Relaxed structures: C2/m CuAl(001) on P4mm BaTiO3(100)

2 cells of CuAl(001) on 3 of BaTiO3(100), with [010] along [001]; the film is strained by +0.0% and −0.6% in the plane and +0.3% along its normal. The learned potential PET-MAD placed the film on the substrate, for up to three pairs of terminations. DFT then relaxed up to 6 Å on each side of the interface, with the rest of the substrate held and the rest of the film rigid, and the same atoms of each slab alone.

The strained slab of C2/m CuAl(001) alone (30 Al and 30 Cu atoms), relaxed in r2SCAN+rVV10:
60
Lattice="0 4.0379 0 -11.9285 0 0 0 0 28.8" pbc="T T F"
Al -7.382 1.977 6.764
Cu -0.032 1.977 6.777
Cu -5.996 3.996 6.777
Al -1.418 3.996 6.764
Al -4.631 1.977 6.914
Al -10.595 3.996 6.914
Cu -2.228 1.977 7.872
Cu -8.192 3.996 7.872
Cu -9.751 1.977 7.955
Cu -3.786 3.996 7.955
Al -11.852 1.977 9.245
Al -5.888 3.996 9.245
Al -7.899 1.977 9.483
Al -1.934 3.996 9.483
Al -3.909 1.977 9.732
Al -9.873 3.996 9.732
Cu -6.01 1.978 10.949
Cu -0.046 3.997 10.949
Cu -1.665 1.977 10.999
Cu -7.629 3.996 10.999
Al -11.263 1.978 12.26
Al -8.389 1.977 12.308
Cu -3.86 1.979 12.284
Cu -9.824 3.998 12.284
Al -5.299 3.997 12.26
Al -2.425 3.996 12.308
Cu -6.06 1.97 13.558
Cu -1.718 1.987 13.637
Cu -7.683 4.006 13.637
Cu -0.096 3.989 13.558
Al -3.812 1.962 14.873
Al -9.776 3.981 14.873
Al -11.778 1.976 15.099
Al -5.814 3.995 15.099
Al -7.812 1.994 15.321
Al -1.848 4.013 15.321
Cu -9.906 1.969 16.558
Cu -5.563 1.984 16.634
Cu -11.527 4.003 16.634
Cu -3.941 3.987 16.558
Cu -7.756 1.977 17.894
Al -3.219 1.974 17.883
Al -0.362 1.978 17.937
Al -9.184 3.993 17.883
Al -6.327 3.997 17.937
Cu -1.792 3.996 17.894
Cu -9.929 1.977 19.16
Cu -5.579 1.976 19.17
Cu -11.543 3.995 19.17
Cu -3.965 3.996 19.16
Al -7.638 1.978 20.489
Al -1.674 3.997 20.489
Al -3.901 1.977 20.826
Al -9.865 3.995 20.826
Al -11.705 1.977 20.906
Al -5.74 3.996 20.906
Cu -1.887 1.977 21.992
Cu -7.852 3.996 21.992
Cu -9.468 1.978 22.05
Cu -3.503 3.997 22.05

The interface (30 Al, 15 Ba, 30 Cu, 45 O and 15 Ti atoms), relaxed in r2SCAN+rVV10:
135
Lattice="0 4.0379 0 -11.9285 0 0 0 0 50.4" pbc="T T F"
Ba -11.919 0.02 7.716
Ba -7.943 0.02 7.716
Ba -3.966 0.02 7.716
O -9.947 1.968 7.671
O -5.971 1.968 7.671
O -1.995 1.968 7.671
O -7.961 1.98 9.581
O -3.985 1.98 9.581
O -0.009 1.98 9.581
Ti -9.925 2.074 9.564
Ti -5.949 2.074 9.564
Ti -1.972 2.074 9.564
O -9.943 3.969 9.574
O -5.966 3.969 9.574
O -1.99 3.969 9.574
Ba -11.925 0.014 11.621
Ba -7.949 0.014 11.621
Ba -3.973 0.014 11.621
O -9.943 1.972 11.611
O -5.966 1.972 11.611
O -1.99 1.972 11.611
O -7.952 1.974 13.581
O -3.976 1.974 13.581
O 0 1.974 13.581
Ti -9.94 2.087 13.581
Ti -5.964 2.087 13.581
Ti -1.988 2.087 13.581
O -9.94 3.953 13.581
O -5.964 3.953 13.581
O -1.988 3.953 13.581
Ba -7.952 0.013 15.57
Ba -3.976 0.013 15.57
Ba 0 0.013 15.57
O -9.94 1.974 15.57
O -5.964 1.974 15.57
O -1.988 1.974 15.57
O -7.952 1.974 17.558
O -3.976 1.974 17.558
O 0 1.974 17.558
Ti -9.94 2.087 17.558
Ti -5.964 2.087 17.558
Ti -1.988 2.087 17.558
O -9.94 3.953 17.558
O -5.964 3.953 17.558
O -1.988 3.953 17.558
Ba -7.952 0.013 19.546
Ba -3.976 0.013 19.546
Ba 0 0.013 19.546
O -9.94 1.974 19.546
O -5.964 1.974 19.546
O -1.988 1.974 19.546
O -7.962 1.966 21.537
O -3.99 1.968 21.531
O -0.02 1.966 21.537
Ti -9.916 2.095 21.538
Ti -5.954 2.089 21.508
Ti -1.958 2.087 21.5
O -9.945 3.941 21.538
O -5.971 3.945 21.53
O -1.991 3.945 21.53
O -9.944 1.967 23.525
O -5.967 1.98 23.524
O -1.995 1.98 23.526
Ba -3.974 4.023 23.506
Ba -11.918 0.003 23.571
Ba -7.951 0.007 23.579
Ti -5.869 1.992 25.428
Ti -2.051 1.987 25.414
O -7.952 1.972 25.505
O -3.979 1.984 25.472
O -0.033 1.973 25.474
Ti -9.93 2.148 25.476
O -9.946 3.918 25.487
O -5.938 3.999 25.468
O -2.032 4.002 25.493
Cu -7.815 1.967 27.431
Cu -0.103 1.967 27.406
Cu -6.117 4 27.407
Cu -1.812 3.998 27.422
Al -9.864 1.965 28.648
Al -3.897 3.996 28.63
Al -5.797 1.979 28.7
Al -11.776 3.987 28.742
Al -2.009 1.978 28.941
Al -7.964 3.987 29.01
Cu -4.054 1.975 30.329
Cu -10.021 3.991 30.341
Cu -5.691 3.993 30.348
Cu -11.664 1.971 30.35
Al -9.297 1.975 31.576
Al -6.406 1.971 31.627
Cu -1.888 1.973 31.605
Cu -7.85 3.991 31.629
Al -3.338 3.995 31.585
Al -0.445 3.989 31.647
Cu -4.087 1.982 32.904
Cu -10.051 4.001 32.904
Cu -11.674 1.965 32.983
Cu -5.709 3.984 32.983
Al -1.839 1.99 34.219
Al -7.803 4.009 34.219
Al -9.805 1.976 34.445
Al -3.841 3.994 34.445
Al -5.839 1.958 34.667
Al -11.803 3.977 34.667
Cu -7.932 1.983 35.904
Cu -1.968 4.002 35.904
Cu -3.59 1.968 35.981
Cu -9.554 3.986 35.981
Al -1.262 1.974 37.233
Al -7.227 3.993 37.233
Al -10.317 1.975 37.281
Cu -5.788 1.973 37.257
Cu -11.752 3.992 37.257
Al -4.352 3.994 37.281
Cu -7.988 1.974 38.534
Cu -2.024 3.993 38.534
Cu -3.629 1.975 38.579
Cu -9.594 3.994 38.579
Al -5.742 1.973 39.788
Al -11.706 3.992 39.788
Al -1.751 1.973 40.042
Al -7.715 3.992 40.042
Al -9.73 1.974 40.281
Al -3.766 3.993 40.281
Cu -11.844 1.973 41.575
Cu -7.42 1.974 41.631
Cu -5.879 3.992 41.575
Cu -1.456 3.993 41.631
Al -5.037 1.974 42.64
Al -11.002 3.993 42.64
Cu -9.624 1.975 42.771
Al -2.259 1.974 42.792
Al -8.223 3.993 42.792
Cu -3.66 3.994 42.771

The strained slab of C2/m CuAl(001) alone (30 Al and 30 Cu atoms), relaxed in r2SCAN+rVV10:
60
Lattice="0 4.0379 0 -11.9285 0 0 0 0 28.8" pbc="T T F"
Cu -7.715 1.97 6.816
Cu -0.183 1.97 6.768
Cu -6.147 3.989 6.768
Cu -1.751 3.989 6.816
Al -9.854 1.97 7.877
Al -5.653 1.97 7.908
Al -11.617 3.989 7.908
Al -3.89 3.989 7.877
Al -2.034 1.97 8.279
Al -7.998 3.988 8.279
Cu -11.664 1.969 9.606
Cu -4.059 1.971 9.627
Cu -10.023 3.99 9.627
Cu -5.7 3.988 9.606
Al -9.288 1.972 10.838
Al -3.324 3.991 10.838
Al -6.404 1.968 10.891
Cu -1.878 1.97 10.894
Cu -7.843 3.989 10.894
Al -0.44 3.986 10.891
Cu -11.662 1.962 12.24
Cu -4.075 1.979 12.161
Cu -10.04 3.998 12.161
Cu -5.698 3.981 12.24
Al -1.827 1.988 13.476
Al -7.792 4.007 13.476
Al -9.794 1.973 13.701
Al -3.829 3.992 13.701
Al -5.827 1.955 13.924
Al -11.792 3.974 13.924
Cu -7.921 1.981 15.161
Cu -3.578 1.965 15.237
Cu -9.543 3.984 15.237
Cu -1.957 4 15.161
Al -10.305 1.972 16.538
Cu -5.776 1.97 16.514
Al -1.251 1.972 16.489
Cu -11.741 3.989 16.514
Al -7.215 3.99 16.489
Al -4.341 3.991 16.538
Cu -7.976 1.971 17.791
Cu -3.618 1.972 17.836
Cu -9.582 3.991 17.836
Cu -2.012 3.99 17.791
Al -5.731 1.97 19.045
Al -11.695 3.989 19.045
Al -1.739 1.971 19.299
Al -7.703 3.99 19.299
Al -9.719 1.971 19.538
Al -3.755 3.99 19.538
Cu -11.832 1.97 20.832
Cu -5.868 3.989 20.832
Cu -7.409 1.971 20.887
Cu -1.444 3.99 20.887
Al -5.026 1.971 21.896
Al -10.99 3.99 21.896
Cu -9.613 1.973 22.028
Al -2.247 1.972 22.049
Al -8.211 3.991 22.049
Cu -3.648 3.992 22.028

The interface (30 Al, 15 Ba, 30 Cu, 45 O and 15 Ti atoms), relaxed in r2SCAN+rVV10:
135
Lattice="0 4.0379 0 -11.9285 0 0 0 0 50.4" pbc="T T F"
Ba -11.919 0.02 7.716
Ba -7.943 0.02 7.716
Ba -3.966 0.02 7.716
O -9.947 1.968 7.671
O -5.971 1.968 7.671
O -1.995 1.968 7.671
O -7.961 1.98 9.582
O -3.985 1.98 9.582
O -0.009 1.98 9.582
Ti -9.925 2.074 9.564
Ti -5.949 2.074 9.564
Ti -1.972 2.074 9.564
O -9.943 3.969 9.574
O -5.966 3.969 9.574
O -1.99 3.969 9.574
Ba -11.925 0.014 11.621
Ba -7.949 0.014 11.621
Ba -3.973 0.014 11.621
O -9.943 1.972 11.611
O -5.966 1.972 11.611
O -1.99 1.972 11.611
O -7.952 1.974 13.582
O -3.976 1.974 13.582
O 0 1.974 13.582
Ti -9.94 2.087 13.582
Ti -5.964 2.087 13.582
Ti -1.988 2.087 13.582
O -9.94 3.953 13.582
O -5.964 3.953 13.582
O -1.988 3.953 13.582
Ba -7.952 0.013 15.57
Ba -3.976 0.013 15.57
Ba 0 0.013 15.57
O -9.94 1.974 15.57
O -5.964 1.974 15.57
O -1.988 1.974 15.57
O -7.952 1.974 17.558
O -3.976 1.974 17.558
O 0 1.974 17.558
Ti -9.94 2.087 17.558
Ti -5.964 2.087 17.558
Ti -1.988 2.087 17.558
O -9.94 3.953 17.558
O -5.964 3.953 17.558
O -1.988 3.953 17.558
Ba -7.952 0.013 19.546
Ba -3.976 0.013 19.546
Ba 0 0.013 19.546
O -9.94 1.974 19.546
O -5.964 1.974 19.546
O -1.988 1.974 19.546
O -7.976 1.967 21.535
O -3.997 1.965 21.539
O -0.018 1.964 21.54
Ti -9.921 2.088 21.499
Ti -5.921 2.087 21.499
Ti -1.954 2.093 21.535
O -9.952 3.946 21.53
O -5.968 3.946 21.529
O -1.994 3.941 21.544
O -9.957 1.979 23.522
O -5.966 1.972 23.519
O -1.99 1.967 23.545
Ba -7.946 4.024 23.5
Ba -3.958 0.005 23.578
Ba -0.003 0.001 23.585
Ti -9.841 1.974 25.409
Ti -6.023 2.037 25.411
O -7.96 1.972 25.453
O -4.002 1.959 25.492
O -0.007 1.966 25.527
Ti -1.974 2.137 25.49
O -1.994 3.912 25.503
O -9.914 4.004 25.476
O -6.004 3.963 25.495
Cu -4.184 1.971 27.423
Cu -10.144 3.994 27.405
Cu -5.733 4.007 27.433
Cu -11.687 1.971 27.459
Al -9.347 1.977 28.588
Al -6.502 1.98 28.625
Cu -1.978 1.972 28.645
Al -3.395 3.992 28.575
Al -0.545 3.992 28.647
Cu -7.936 3.997 28.736
Cu -4.141 1.976 29.932
Cu -10.127 3.995 29.912
Cu -11.753 1.975 29.974
Cu -5.775 3.997 29.964
Al -1.903 1.982 31.217
Al -7.859 4.001 31.253
Al -9.845 1.976 31.416
Al -3.88 3.996 31.426
Al -5.917 1.978 31.65
Al -11.881 3.995 31.667
Cu -7.998 1.988 32.912
Cu -2.034 4.007 32.912
Cu -3.656 1.972 32.989
Cu -9.62 3.991 32.989
Al -1.329 1.979 34.241
Al -7.293 3.998 34.241
Al -10.383 1.98 34.289
Cu -5.854 1.978 34.266
Cu -11.818 3.997 34.266
Al -4.419 3.999 34.289
Cu -8.054 1.986 35.539
Cu -2.09 4.005 35.539
Cu -3.712 1.969 35.618
Cu -9.677 3.988 35.618
Al -5.806 1.995 36.854
Al -11.77 4.014 36.854
Al -1.844 1.98 37.08
Al -7.808 3.999 37.08
Al -9.806 1.962 37.302
Al -3.842 3.982 37.302
Cu -11.902 1.984 38.538
Cu -5.937 4.003 38.538
Cu -7.548 1.98 38.574
Cu -1.584 3.999 38.574
Cu -9.732 1.98 39.829
Cu -3.768 3.999 39.829
Al -5.212 1.982 39.867
Al -2.332 1.981 39.901
Al -11.176 4.001 39.867
Al -8.296 4 39.901
Cu -11.922 1.982 41.167
Cu -7.567 1.981 41.215
Cu -5.958 4 41.167
Cu -1.603 4 41.215
Al -9.753 1.979 42.404
Al -3.789 3.998 42.404
Al -5.646 1.981 42.783
Al -1.896 1.981 42.791
Al -11.611 4 42.783
Al -7.86 4 42.791

The strained slab of C2/m CuAl(001) alone (30 Al and 30 Cu atoms), relaxed in r2SCAN+rVV10:
60
Lattice="0 4.0379 0 -11.9285 0 0 0 0 28.8" pbc="T T F"
Cu -11.6 1.972 6.747
Cu -4.278 1.972 6.719
Cu -10.242 3.991 6.72
Cu -5.636 3.991 6.747
Al -9.335 1.972 7.769
Al -6.511 1.972 7.812
Al -3.371 3.991 7.768
Al -0.547 3.991 7.812
Cu -1.967 1.972 7.956
Cu -7.931 3.991 7.956
Cu -4.131 1.972 9.237
Cu -10.095 3.99 9.237
Cu -11.746 1.972 9.272
Cu -5.782 3.991 9.272
Al -1.885 1.975 10.502
Al -7.849 3.994 10.502
Al -9.82 1.97 10.667
Al -3.855 3.989 10.667
Al -5.92 1.972 10.908
Al -11.885 3.991 10.908
Cu -7.983 1.981 12.166
Cu -3.641 1.966 12.242
Cu -9.605 3.985 12.242
Cu -2.019 4 12.166
Al -10.368 1.973 13.543
Cu -5.838 1.971 13.519
Al -1.313 1.972 13.495
Cu -11.803 3.99 13.519
Al -7.278 3.991 13.495
Al -4.403 3.992 13.543
Cu -8.039 1.98 14.793
Cu -2.075 3.999 14.793
Cu -3.697 1.963 14.872
Cu -9.661 3.982 14.872
Al -5.791 1.988 16.108
Al -11.755 4.007 16.108
Al -1.829 1.974 16.333
Al -7.793 3.993 16.333
Al -9.791 1.956 16.556
Al -3.827 3.975 16.556
Cu -11.886 1.977 17.792
Cu -7.533 1.973 17.828
Cu -5.922 3.996 17.792
Cu -1.569 3.992 17.828
Cu -9.717 1.974 19.083
Al -5.196 1.976 19.12
Al -11.16 3.995 19.12
Cu -3.753 3.993 19.083
Al -2.317 1.975 19.154
Al -8.281 3.994 19.154
Cu -11.907 1.975 20.421
Cu -5.943 3.994 20.421
Cu -7.552 1.975 20.469
Cu -1.588 3.994 20.469
Al -9.738 1.973 21.658
Al -3.773 3.992 21.658
Al -5.631 1.975 22.036
Al -1.881 1.974 22.044
Al -11.595 3.994 22.036
Al -7.845 3.993 22.044
